Relaxed surfaces of Pb5Ti4O13 (Pmmn)

Miller indices refer to the conventional cell with roughly a = 3.9 Å, b = 36.3 Å, c = 4.2 Å. A slab's termination, or an adsorbate's site, needn't be the most stable one. Unless it was free, the lattice is the bulk crystal's, which may come from another functional.

A (031) slab (78 O, 30 Pb and 24 Ti atoms), relaxed in r2SCAN+rVV10 with the first 52 atoms held:
132
Lattice="3.8507 0 0 0 37.6351 0 0 0 27.1048" pbc="T T F"
Pb 2.888 14.43 11.349
Pb 2.888 2.149 11.423
O 0.963 6.254 11.421
O 0.963 12.422 11.454
O 0.963 18.552 11.465
Pb 0.963 21.035 11.608
O 2.888 23.101 11.643
O 2.888 29.273 11.687
O 2.888 35.44 11.719
Pb 0.963 33.427 11.837
Ti 2.888 27.323 11.966
O 2.888 4.436 12.083
O 2.888 16.792 12.153
O 0.963 27.466 12.352
Ti 0.963 4.59 12.487
Ti 0.963 16.937 12.56
O 0.963 2.651 12.703
Pb 2.888 10.822 12.682
O 0.963 8.809 12.787
O 0.963 14.98 12.83
O 2.888 25.661 13.017
O 2.888 0.354 13.144
O 2.888 31.831 13.06
Pb 0.963 29.818 13.166
Ti 2.888 23.703 13.287
Ti 2.888 36.05 13.36
O 2.888 13.174 13.495
O 0.963 23.848 13.694
O 0.963 36.204 13.764
Ti 0.963 13.318 13.881
Pb 2.888 7.213 14.011
O 0.963 5.2 14.128
O 0.963 11.368 14.161
O 0.963 17.539 14.204
Pb 2.888 19.606 14.239
Pb 0.963 0.856 14.424
O 2.888 22.088 14.382
O 2.888 28.219 14.393
O 2.888 34.386 14.426
Pb 0.963 26.211 14.499
Ti 2.888 32.439 14.706
O 2.888 9.562 14.828
O 0.963 32.581 15.093
Ti 0.963 9.703 15.215
Pb 2.888 15.932 15.422
Pb 2.888 3.651 15.497
O 0.963 7.757 15.494
O 0.963 13.924 15.528
O 0.963 20.055 15.539
Pb 0.963 22.537 15.681
O 2.888 30.775 15.76
Pb 0.963 34.93 15.91
Pb 0.963 25.424 5.02
O 2.888 24.309 5.22
O 0.963 24.482 7.02
Ti 2.888 23.881 7.157
Pb 2.888 0.134 7.273
O 2.888 2.742 7.627
O 2.888 22.159 7.586
O 2.888 33.619 7.744
O 2.888 15.664 8.118
Ti 0.963 2.716 8.201
O 0.963 0.855 8.332
Pb 0.963 31.836 8.258
Ti 0.963 15.319 8.558
Pb 2.888 9.287 8.701
O 0.963 13.591 8.911
O 2.888 30.497 8.909
O 2.888 24.261 8.97
O 2.888 36.441 9.027
O 0.963 7.393 9.069
Ti 2.888 34.441 9.247
O 2.888 11.629 9.417
Ti 2.888 22.293 9.45
Pb 2.888 6.011 9.684
O 0.963 22.436 9.737
O 0.963 34.657 9.668
O 0.963 3.341 9.763
Ti 0.963 11.884 9.795
O 0.963 9.905 10.01
Pb 2.888 18.008 10.1
O 0.963 16.099 10.161
O 2.888 20.632 10.293
Pb 0.963 25.021 10.365
O 2.888 26.658 10.378
O 2.888 32.877 10.372
Pb 0.963 36.861 10.432
Ti 2.888 30.827 10.643
O 2.888 8.147 10.797
O 0.963 31.142 10.834
Ti 0.963 8.164 11.069
O 2.888 24.502 15.694
O 2.888 37.03 15.711
Ti 2.888 28.827 16.105
O 2.888 5.925 16.2
O 2.888 18.25 16.284
O 0.963 28.895 16.367
Ti 0.963 6.152 16.604
Ti 0.963 18.449 16.621
Pb 2.888 12.417 16.698
O 0.963 4.153 16.796
O 0.963 10.333 16.904
O 0.963 16.463 16.912
O 2.888 27.053 17.024
O 2.888 33.334 17.098
Ti 2.888 25.214 17.301
Pb 0.963 31.312 17.286
O 2.888 1.956 17.355
Ti 2.888 37.56 17.384
O 2.888 14.756 17.617
O 0.963 0.23 17.737
O 0.963 25.271 17.79
Ti 0.963 14.743 18.017
O 0.963 6.836 18.221
O 0.963 12.841 18.217
O 2.888 29.476 18.163
O 0.963 18.838 18.322
O 2.888 35.88 18.274
Pb 0.963 2.522 18.446
Pb 2.888 21.377 18.59
Pb 0.963 28.109 18.559
Ti 0.963 10.831 18.693
O 2.888 23.731 18.67
Ti 2.888 34.143 18.673
O 2.888 11.011 18.789
Pb 2.888 17.152 19.008
O 0.963 33.827 19.125
Pb 2.888 7.893 19.451
O 0.963 15.63 19.518
O 0.963 9.297 19.655
O 0.963 21.891 19.678
Pb 0.963 24.094 19.892

A (010) slab (78 O, 30 Pb and 24 Ti atoms), relaxed in r2SCAN+rVV10 with the first 44 atoms held:
132
Lattice="4.3417 0 0 0 35.3093 0 0 0 24.3267" pbc="T T F"
O 4.151 1.154 11.201
Ti 3.683 3.048 11.201
O 1.932 3.052 11.201
O 4.107 4.978 11.201
O 1.941 6.902 11.201
Ti 3.696 6.901 11.201
O 4.109 8.827 11.201
O 1.941 10.753 11.201
Ti 3.696 10.753 11.201
O 4.107 12.677 11.201
O 1.932 14.602 11.201
Ti 3.683 14.607 11.201
O 4.151 16.501 11.201
Pb 3.158 18.78 11.201
O 0.227 20.698 11.201
Pb 2.996 22.636 11.201
O 0.234 24.557 11.201
Pb 2.998 26.482 11.201
O 0.234 28.407 11.201
Pb 2.996 30.328 11.201
O 0.227 32.266 11.201
Pb 3.158 34.184 11.201
Pb 1.184 1.126 13.126
O 4.115 3.043 13.126
Pb 1.346 4.981 13.126
O 4.108 6.902 13.126
Pb 1.343 8.827 13.126
O 4.108 10.753 13.126
Pb 1.346 12.673 13.126
O 4.115 14.611 13.126
Pb 1.184 16.529 13.126
O 0.191 18.809 13.126
Ti 0.659 20.703 13.126
O 2.41 20.707 13.126
O 0.234 22.633 13.126
Ti 0.646 24.556 13.126
O 2.401 24.557 13.126
O 0.233 26.482 13.126
Ti 0.646 28.408 13.126
O 2.401 28.407 13.126
O 0.234 30.331 13.126
Ti 0.659 32.261 13.126
O 2.41 32.257 13.126
O 0.191 34.155 13.126
O 4.07 5.022 7.22
O 4.082 8.827 7.214
O 4.07 12.633 7.22
O 4.071 1.259 7.34
O 4.071 16.395 7.34
O 1.96 6.926 7.435
Ti 3.704 6.912 7.449
O 1.96 10.729 7.435
Ti 3.704 10.742 7.449
Pb 3.232 18.848 7.39
O 0.224 20.706 7.355
Pb 3.178 22.669 7.389
O 0.221 24.558 7.398
Pb 3.191 26.482 7.394
O 0.221 28.406 7.398
Pb 3.178 30.295 7.389
O 0.224 32.258 7.355
Pb 3.232 34.116 7.39
O 1.931 3.105 7.498
Ti 3.675 3.089 7.477
O 1.931 14.55 7.498
Ti 3.675 14.566 7.477
Pb 1.195 1.182 9.137
Pb 1.422 5.007 9.121
Pb 1.422 8.827 9.094
Pb 1.422 12.648 9.121
Pb 1.195 16.473 9.137
O 0.168 18.787 9.221
Ti 0.658 20.687 9.211
O 2.426 20.666 9.16
O 0.21 22.62 9.248
O 2.43 24.543 9.201
Ti 0.661 24.553 9.238
Ti 0.661 28.411 9.238
O 2.43 28.421 9.201
O 0.21 30.344 9.248
Ti 0.658 32.277 9.211
O 2.426 32.298 9.16
O 0.168 34.177 9.221
O 4.097 3.112 9.287
O 4.06 6.917 9.253
O 4.06 10.738 9.253
O 4.097 14.542 9.287
O 0.217 26.482 9.26
O 0.245 20.767 15.04
O 0.245 32.197 15.04
O 4.174 1.132 15.106
Ti 3.684 3.032 15.116
O 4.132 4.965 15.079
O 1.912 6.888 15.125
Ti 3.681 6.898 15.088
O 4.125 8.827 15.067
O 1.912 10.766 15.125
Ti 3.681 10.756 15.088
O 4.132 12.69 15.079
Ti 3.684 14.623 15.116
O 4.174 16.523 15.106
O 0.282 24.572 15.074
O 0.282 28.392 15.074
O 1.915 3.011 15.167
O 1.915 14.643 15.167
Pb 3.146 18.836 15.19
Pb 2.92 22.662 15.206
Pb 2.919 26.482 15.232
Pb 2.92 30.302 15.206
Pb 3.146 34.128 15.19
Ti 0.667 20.743 16.85
O 2.411 20.76 16.829
Ti 0.667 32.22 16.85
O 2.411 32.204 16.829
Pb 1.11 1.193 16.937
Pb 1.163 5.014 16.937
O 4.121 6.904 16.928
Pb 1.151 8.827 16.933
O 4.121 10.751 16.928
Pb 1.163 12.64 16.937
Pb 1.11 16.462 16.937
Ti 0.638 24.567 16.878
O 2.382 24.581 16.892
Ti 0.638 28.397 16.878
O 2.382 28.383 16.892
O 4.118 3.051 16.972
O 4.118 14.604 16.972
O 0.271 18.914 16.987
O 0.271 34.05 16.987
O 0.272 22.677 17.106
O 0.26 26.482 17.113
O 0.272 30.287 17.106

A (010) slab (78 O, 30 Pb and 24 Ti atoms), relaxed in r2SCAN+rVV10 with the first 54 atoms held:
132
Lattice="4.3417 0 0 0 35.5187 0 0 0 27.8539" pbc="T T F"
Pb 1.346 4.848 11.596
Pb 2.996 22.607 11.596
O 4.108 6.757 11.804
O 0.234 24.516 11.804
Pb 1.343 8.671 12.013
Pb 2.998 26.43 12.013
O 4.108 10.585 12.222
O 0.234 28.344 12.222
Pb 1.346 12.494 12.43
Pb 2.996 30.253 12.43
O 4.115 14.421 12.64
O 0.227 32.18 12.64
Pb 1.184 16.327 12.848
Pb 3.158 34.087 12.848
O 4.151 0.834 13.095
O 0.191 18.593 13.095
O 1.932 2.721 13.301
Ti 3.683 2.717 13.3
Ti 0.659 20.476 13.3
O 2.41 20.481 13.301
O 4.107 4.636 13.51
O 0.234 22.395 13.51
O 1.941 6.548 13.718
Ti 3.696 6.547 13.718
Ti 0.646 24.307 13.718
O 2.401 24.307 13.718
O 4.109 8.462 13.927
O 0.233 26.222 13.927
O 1.941 10.376 14.136
Ti 3.696 10.377 14.136
Ti 0.646 28.136 14.136
O 2.401 28.136 14.136
O 4.107 12.289 14.344
O 0.234 30.048 14.344
O 1.932 14.203 14.553
Ti 3.683 14.208 14.554
Ti 0.659 31.967 14.554
O 2.41 31.963 14.553
O 4.151 16.09 14.759
O 0.191 33.85 14.759
Pb 1.184 0.597 15.006
Pb 3.158 18.356 15.006
O 4.115 2.503 15.214
O 0.227 20.263 15.214
Pb 1.346 4.43 15.424
Pb 2.996 22.19 15.424
O 4.108 6.339 15.632
O 0.234 24.099 15.632
Pb 1.343 8.253 15.841
Pb 2.998 26.013 15.841
O 4.108 10.167 16.05
O 0.234 27.927 16.05
Pb 1.346 12.077 16.258
Pb 2.996 29.836 16.258
Pb 3.048 19.583 7.56
O 0.16 21.241 7.562
Pb 3.166 23.19 7.791
O 0.231 25.008 8.019
Pb 3.171 26.911 8.233
O 0.219 28.78 8.443
Pb 3.172 30.709 8.649
O 0.238 32.609 8.818
Pb 3.292 34.542 9.038
O 0.172 19.109 9.171
O 4.092 1.337 9.277
O 2.411 20.96 9.309
Ti 0.622 20.94 9.466
O 1.934 3.145 9.642
Ti 3.667 3.19 9.609
O 4.058 5.082 9.567
O 0.17 22.877 9.651
O 2.423 24.769 9.823
Ti 0.653 24.766 9.851
O 1.969 6.962 10.024
Ti 3.689 6.975 10.005
O 4.073 8.88 9.994
O 0.194 26.669 10.102
O 2.425 28.581 10.243
Ti 0.654 28.584 10.265
O 1.973 10.754 10.439
Ti 3.693 10.767 10.419
O 4.081 12.671 10.405
O 0.201 30.493 10.501
O 2.43 32.401 10.629
Ti 0.663 32.42 10.662
Ti 3.692 14.548 10.83
O 1.973 14.56 10.849
O 4.159 16.397 10.89
O 0.173 34.303 10.888
Pb 1.216 1.098 11.046
Pb 3.273 18.489 11.06
O 4.095 2.975 11.417
O 0.266 20.744 11.354
O 0.247 31.709 16.436
O 4.076 13.94 16.5
Pb 1.069 16.195 16.794
Pb 3.126 33.586 16.808
O 4.169 0.381 16.966
O 0.183 18.286 16.964
Ti 0.649 20.136 17.024
O 2.369 20.123 17.005
O 1.912 2.282 17.225
Ti 3.679 2.263 17.192
O 4.141 4.191 17.353
O 0.261 22.012 17.449
Ti 0.649 23.916 17.435
O 2.369 23.929 17.414
O 1.917 6.103 17.611
Ti 3.687 6.1 17.589
O 4.148 8.015 17.752
Ti 0.653 27.708 17.849
O 2.372 27.722 17.83
O 0.269 25.804 17.86
O 1.919 9.915 18.031
Ti 3.689 9.918 18.002
O 4.172 11.807 18.203
Ti 0.675 31.494 18.245
O 2.408 31.539 18.212
O 0.283 29.602 18.287
Ti 3.72 13.744 18.388
O 1.931 13.724 18.545
O 0.25 33.346 18.577
O 4.169 15.575 18.683
Pb 1.05 0.142 18.816
O 4.103 2.075 19.036
Pb 1.17 3.975 19.204
O 4.123 5.904 19.411
Pb 1.17 7.772 19.621
O 4.11 9.676 19.835
Pb 1.175 11.493 20.063
O 4.181 13.442 20.292
Pb 1.293 15.101 20.294

A (010) slab (78 O, 30 Pb and 24 Ti atoms), relaxed in r2SCAN+rVV10 with the first 50 atoms held:
132
Lattice="4.3417 0 0 0 35.5187 0 0 0 26.184" pbc="T T F"
O 4.108 6.757 10.969
O 0.234 24.516 10.969
Pb 1.343 8.671 11.178
Pb 2.998 26.43 11.178
O 4.108 10.585 11.387
O 0.234 28.344 11.387
Pb 1.346 12.494 11.595
Pb 2.996 30.253 11.595
O 4.115 14.421 11.805
O 0.227 32.18 11.805
Pb 1.184 16.327 12.013
Pb 3.158 34.087 12.013
O 4.151 0.834 12.26
O 0.191 18.593 12.26
O 1.932 2.721 12.466
Ti 3.683 2.717 12.465
Ti 0.659 20.476 12.465
O 2.41 20.481 12.466
O 4.107 4.636 12.675
O 0.234 22.395 12.675
O 1.941 6.548 12.883
Ti 3.696 6.547 12.883
Ti 0.646 24.307 12.883
O 2.401 24.307 12.883
O 4.109 8.462 13.092
O 0.233 26.222 13.092
O 1.941 10.376 13.301
Ti 3.696 10.377 13.301
Ti 0.646 28.136 13.301
O 2.401 28.136 13.301
O 4.107 12.289 13.509
O 0.234 30.048 13.509
O 1.932 14.203 13.718
Ti 3.683 14.208 13.719
Ti 0.659 31.967 13.719
O 2.41 31.963 13.718
O 4.151 16.09 13.924
O 0.191 33.85 13.924
Pb 1.184 0.597 14.171
Pb 3.158 18.356 14.171
O 4.115 2.503 14.379
O 0.227 20.263 14.379
Pb 1.346 4.43 14.589
Pb 2.996 22.19 14.589
O 4.108 6.339 14.797
O 0.234 24.099 14.797
Pb 1.343 8.253 15.006
Pb 2.998 26.013 15.006
O 4.108 10.167 15.215
O 0.234 27.927 15.215
O 3.907 11.148 7.625
Pb 2.806 27.016 7.58
O 0.096 28.819 7.614
Pb 1.292 12.526 7.796
Pb 3.149 30.849 7.797
O 4.135 14.783 7.976
O 0.257 32.616 7.985
Pb 1.303 16.353 8.204
Pb 3.339 34.641 8.192
O 4.174 1.282 8.417
O 0.346 19.176 8.43
O 0.309 22.924 8.621
O 1.977 3.094 8.782
Ti 3.718 3.131 8.77
O 4.098 5.007 8.754
Ti 0.707 20.91 8.765
O 2.452 20.989 8.816
O 2.359 24.93 8.951
O 0.166 26.597 9.02
O 1.95 6.864 9.15
Ti 3.688 6.949 9.17
O 4.02 8.757 9.203
Ti 0.612 24.604 9.179
Ti 3.657 10.681 9.324
O 2.353 28.454 9.343
Ti 0.551 28.57 9.388
O 1.873 10.85 9.47
O 4.159 12.692 9.727
O 0.179 30.478 9.656
Ti 3.743 14.535 9.789
O 1.954 14.667 9.778
Ti 0.661 32.42 9.839
O 2.427 32.359 9.8
O 4.272 16.515 10.022
Pb 3.256 18.67 10.135
O 0.178 34.297 10.06
Pb 1.257 1.099 10.285
O 4.114 2.911 10.569
Pb 1.446 4.911 10.568
O 0.271 20.828 10.577
Pb 2.88 22.442 10.797
Pb 1.462 12.242 15.387
O 4.071 13.855 15.607
Pb 2.896 29.773 15.616
O 0.228 31.772 15.615
Pb 3.085 33.584 15.899
Pb 1.086 16.013 16.048
O 4.163 0.387 16.124
O 0.069 18.168 16.162
Ti 3.681 2.264 16.345
O 1.915 2.324 16.384
O 2.388 20.017 16.406
Ti 0.599 20.148 16.395
O 4.163 4.205 16.528
O 0.182 21.992 16.457
O 2.468 23.833 16.714
Ti 3.79 6.114 16.796
O 1.988 6.23 16.841
Ti 0.684 24.003 16.86
Ti 3.73 10.08 17.005
O 0.322 25.927 16.981
Ti 0.653 27.735 17.014
O 2.392 27.82 17.034
O 4.175 8.087 17.164
O 1.982 9.753 17.233
O 1.89 13.694 17.368
Ti 3.635 13.774 17.419
O 0.243 29.677 17.43
Ti 0.624 31.552 17.414
O 2.364 31.589 17.402
O 4.033 11.76 17.563
O 3.996 15.508 17.753
O 0.168 33.402 17.767
Pb 1.002 0.043 17.992
Pb 3.038 18.331 17.98
O 4.085 2.068 18.199
O 0.206 19.901 18.208
Pb 1.193 3.835 18.387
Pb 3.05 22.157 18.388
O 4.245 5.865 18.57
Pb 1.536 7.668 18.604
O 0.435 23.536 18.559
